Tetragonal AgAl3P2Se2 from first principles

This crystal was modelled from AgAl3As2Se2 (P-4m2; itself a constructed crystal) by replacing As by P.

Structure relaxed by HSE06 in the program VASP. Relaxed separately: r2SCAN (VASP), the machine-learned potential PET-OMat-S and r2SCAN+D4 (VASP).

Computing times, on virtual CPUs of a shared Intel Xeon server
Method | k-points | One run
HSE06 (VASP) | 5×5×2 | 7.2 min on 4 CPUs
r2SCAN (VASP) | 6×6×2 | 76 s on 1 CPU
r2SCAN+D4 (VASP) | 6×6×2 | 92 s on 1 CPU
HLE17 (VASP) | 6×6×2 | 95 s on 1 CPU
Hartree-Fock (VASP) | 4×4×1 | 3.3 min on 1 CPU
PET-OMat-S | n/a | under 1 s on 1 CPU
One run is the wall time to compute the 8-atom cell from scratch, at fixed geometry with those k-points, plus any analysis of its bands, orbitals and charges, which differs between methods. Semilocal runs correct the energies, forces and stresses of HSE06 (VASP) for a coarse k-mesh, and a single run's time leaves them out.

The formation energy's elemental references include orthorhombic P. The HSE06 k-mesh is coarse, which can put its gap about 0.05 eV off.

Property | HSE06 | r2SCAN | PET-OMat-S | r2SCAN+D4
Band gap (eV) | 2.21 | 1.70 | n/a | 1.68
Formation energy (eV/atom) | −0.735 | −0.727 | −0.607 | n/a
Volume per atom (Å³) | 22.55 | 22.48 | 22.99 | 22.24
Bulk modulus (GPa) | n/a | n/a | 64 | n/a
Harmonic-mean electron mass (m_e) | 0.392 | 0.399 | n/a | 0.396

In HSE06 the valence edge is mainly Se p and Ag d. Hartree-Fock typically makes a semiconductor's gap 5.9 eV too wide. Hartree-Fock in the program VASP disagrees on the band gap, giving 8.00 eV. HLE17 in the program VASP disagrees on the harmonic-mean electron mass, giving 0.226 m_e.

At 0 K, PET-OMat-S finds no imaginary vibration in a supercell of 32 atoms.

Tetragonal, P-4m2 (No. 115), with a = 3.899 Å, c = 11.870 Å
Al 1d (0, 0, 1/2), 2f (1/2, 1/2, 0.2718)
P 2g (0, 1/2, 0.3855)
Se 2g (1/2, 0, 0.1528)
Ag 1a (0, 0, 0)

Ag has 4 Se at 2.66 Å.